Relaxed surfaces of Y2BrClO2 (P4mm)

Miller indices refer to the conventional cell with roughly a = 3.8 Å, c = 7.6 Å. A slab's termination, or an adsorbate's site, needn't be the most stable one. Unless it was free, the lattice is the bulk crystal's, which may come from another functional.

A (001) slab (2 Br, 2 Cl, 4 O and 4 Y atoms), relaxed in r2SCAN+rVV10 with the first 4 atoms held:
12
Lattice="3.8336 0 0 0 3.8336 0 0 0 28.0674" pbc="T T F"
Y 0 0 11.529
Cl 1.917 1.917 12.903
Br 0 0 15.165
Y 1.917 1.917 16.786
Br 0 0 7.621
Y 1.917 1.917 9.273
O 1.917 0 10.397
O 0 1.917 10.397
O 1.917 0 17.912
O 0 1.917 17.912
Y 0 0 19.038
Cl 1.917 1.917 20.507

A (101) slab (5 Br, 5 Cl, 10 O and 10 Y atoms), relaxed in r2SCAN+rVV10 with the first 12 atoms held:
30
Lattice="3.8336 0 0 0 8.4361 0 0 0 31.6949" pbc="T T F"
Y 1.917 3.08 12.83
O 0 4.071 13.335
Br 0 0.765 13.8
Cl 1.917 6.315 14.48
O 1.917 3.2 15.043
Y 0 4.22 15.563
Y 1.917 1.338 16.245
O 0 2.329 16.75
Br 0 7.459 17.215
Cl 1.917 4.572 17.895
O 1.917 1.458 18.458
Y 0 2.478 18.978
Cl 1.917 0.895 7.698
O 1.917 6.345 8.053
Y 0 7.423 8.483
Y 1.917 4.725 9.47
O 0 5.706 9.881
Br 0 2.487 10.332
Cl 1.917 7.944 11.027
O 1.917 4.936 11.649
Y 0 5.977 12.126
Y 1.917 8.01 19.651
O 0 0.577 20.141
Br 0 5.798 20.696
Cl 1.917 2.839 21.343
O 1.917 8.23 21.909
Y 0 0.792 22.319
Y 1.917 6.483 23.264
O 0 7.528 23.693
Br 0 4.328 24.114

A (100) slab (10 Br, 10 Cl, 20 O and 20 Y atoms), relaxed in r2SCAN+rVV10 with the first 30 atoms held:
60
Lattice="3.8336 0 0 0 15.0294 0 0 0 34.4679" pbc="T T F"
Cl 1.917 2.508 13.4
Y 1.917 6.391 13.4
O 0 7.504 13.4
Cl 1.917 10.022 13.4
Y 1.917 13.906 13.4
O 0 15.019 13.4
Y 0 1.134 15.317
Br 0 4.77 15.317
O 1.917 7.504 15.317
Y 0 8.649 15.317
Br 0 12.284 15.317
O 1.917 15.019 15.317
Cl 1.917 2.508 17.234
Y 1.917 6.391 17.234
O 0 7.504 17.234
Cl 1.917 10.022 17.234
Y 1.917 13.906 17.234
O 0 15.019 17.234
Y 0 1.134 19.151
Br 0 4.77 19.151
O 1.917 7.504 19.151
Y 0 8.649 19.151
Br 0 12.284 19.151
O 1.917 15.019 19.151
Cl 1.917 2.508 21.068
Y 1.917 6.391 21.068
O 0 7.504 21.068
Cl 1.917 10.022 21.068
Y 1.917 13.906 21.068
O 0 15.019 21.068
O 1.917 0.904 7.474
Br 0 4.676 7.578
Y 0 1.825 7.873
Br 0 12.566 7.915
Y 1.917 14.317 9.042
O 0 0.342 9.451
O 0 7.337 9.487
Y 1.917 6.347 9.581
Cl 1.917 2.699 9.935
Cl 1.917 10.331 10.206
Y 0 8.6 11.325
O 1.917 7.42 11.441
O 1.917 14.812 11.387
Y 0 1.115 11.497
Br 0 4.778 11.604
Br 0 12.293 22.863
Y 0 8.63 22.971
O 1.917 14.935 23.027
Y 0 1.086 23.143
O 1.917 7.297 23.081
Cl 1.917 2.816 24.262
Cl 1.917 10.214 24.532
Y 1.917 13.862 24.887
O 0 7.857 25.017
O 0 14.851 24.981
Y 1.917 6.802 25.426
Br 0 5.051 26.553
Y 0 9.339 26.595
Br 0 12.19 26.89
O 1.917 8.419 26.994

A (212) slab (8 Br, 8 Cl, 16 O and 16 Y atoms), relaxed in r2SCAN+rVV10 with the first 18 atoms held:
48
Lattice="8.5721 0 0 1.7144 8.26 0 0 0 27.6712" pbc="T T F"
O 2.572 2.145 11.905
Y 0.857 3.513 12.223
Cl 6 7.758 12.17
Br 3.429 5.344 12.329
Y 6.858 1.103 12.38
O 5.143 2.501 12.684
O 7.715 2.857 13.464
Cl 0.857 0.21 13.73
Y 6 4.225 13.782
Y 3.429 1.815 13.94
Br 8.572 6.056 13.889
O 1.714 3.212 14.244
O 4.286 3.568 15.024
Cl 6 0.921 15.29
Y 2.572 4.936 15.342
Br 5.143 6.767 15.449
Y 8.572 2.526 15.499
O 6.858 3.924 15.804
Br 5.557 3.208 7.696
O 8.372 7.96 8.173
Y 1.553 6.872 8.36
O 0.667 0.432 8.774
Br 1.471 3.94 8.945
Y 7.605 1.795 9.033
Cl 4.259 6.319 9.101
Y 6.67 7.817 9.49
O 3.458 1.029 9.584
O 5.983 1.299 10.378
Y 4.297 2.745 10.573
Y 1.735 0.437 10.732
Br 6.862 4.666 10.79
Cl 9.458 6.958 10.913
O 8.551 1.805 11.063
O 9.427 4.265 16.657
Br 1.753 7.593 16.726
Cl 2.621 1.61 16.794
Y 7.689 5.629 16.979
Y 5.083 3.303 17.12
O 3.428 4.795 17.337
O 5.97 5.026 18.123
Y 4.463 6.477 18.268
Br 6.879 8.258 18.617
Y 1.79 4.247 18.68
Cl 8.341 2.063 18.938
O 8.786 5.705 18.918
Y 9.651 7.504 19.405
O 2.787 6.364 19.593
Cl 3.841 2.986 19.822

A (102) slab (5 Br, 5 Cl, 10 O and 10 Y atoms), relaxed in r2SCAN+rVV10 with the first 8 atoms held:
30
Lattice="3.8336 0 0 0 10.7357 0 0 0 27.3753" pbc="T T F"
O 0 6.621 11.675
O 1.917 5.253 13.017
Cl 1.917 8.384 13.474
Y 1.917 3.105 13.564
Br 0 0.601 13.747
Y 0 6.054 13.835
O 0 3.884 14.358
O 1.917 2.515 15.7
O 1.917 10.46 7.39
Cl 1.917 2.649 8.025
Br 0 6.132 8.14
Y 0 0.624 8.154
Y 1.917 8.497 8.258
O 0 9.298 8.96
O 1.917 7.96 10.367
Cl 1.917 0.29 10.753
Y 1.917 5.82 10.892
Br 0 3.364 11.062
Y 0 8.81 11.155
Y 1.917 0.317 16.166
Cl 1.917 5.589 16.192
Br 0 8.587 16.43
Y 0 3.326 16.488
O 0 1.132 16.963
O 1.917 10.432 18.315
Y 0 0.501 19.047
Y 1.917 8.345 19.065
Cl 1.917 2.654 19.199
Br 0 6.086 19.246
O 0 9.212 19.83

A (213) slab (8 Br, 8 Cl, 16 O and 16 Y atoms), relaxed in r2SCAN+rVV10 with the first 18 atoms held:
48
Lattice="8.5721 0 0 -1.7144 9.1063 0 0 0 26.0505" pbc="T T F"
Br 3.429 6.139 11.118
O 2.572 2.914 11.248
Y 0.857 4.316 11.327
Y 6.858 1.969 11.894
Cl 4.286 0.351 11.963
O 5.143 3.398 11.955
Br 0 7.107 12.533
O 7.715 3.882 12.662
Y 6 5.284 12.741
Y 3.429 2.937 13.309
Cl 0.857 1.32 13.377
O 1.714 4.366 13.37
Br 5.143 8.075 13.948
O 4.286 4.85 14.077
Y 2.572 6.253 14.156
Y 0 3.906 14.724
Cl 6 2.288 14.792
O 6.858 5.335 14.785
Cl 4.263 6.775 7.731
O 6.786 0.519 7.756
Y 6.58 8.165 8.122
Br 1.594 4.199 8.328
O 0.732 0.834 8.443
Y 7.794 2.319 8.555
Y 5.11 0.08 9.088
O 3.542 1.489 9.078
Cl 0.781 7.626 9.114
Br 6.788 5.151 9.491
O 6.021 1.996 9.839
Y 4.238 3.348 9.908
Y 1.825 1.012 10.312
O 0.013 2.396 10.571
Cl 5.886 8.453 10.678
Br 1.801 9.082 15.243
O 0.835 5.88 15.45
Y -0.973 7.22 15.701
Y 5.187 4.854 16.117
O 3.409 6.261 16.212
Cl 2.579 3.259 16.372
Br 0.02 0.805 16.922
O 5.88 6.741 16.941
Y 4.321 8.147 16.945
Cl -0.645 4.184 17.549
Y 1.615 5.933 17.456
O 0.116 7.439 17.582
Y 2.821 0.106 17.946
Br 5.105 1.824 18.342
O 2.638 7.792 18.275
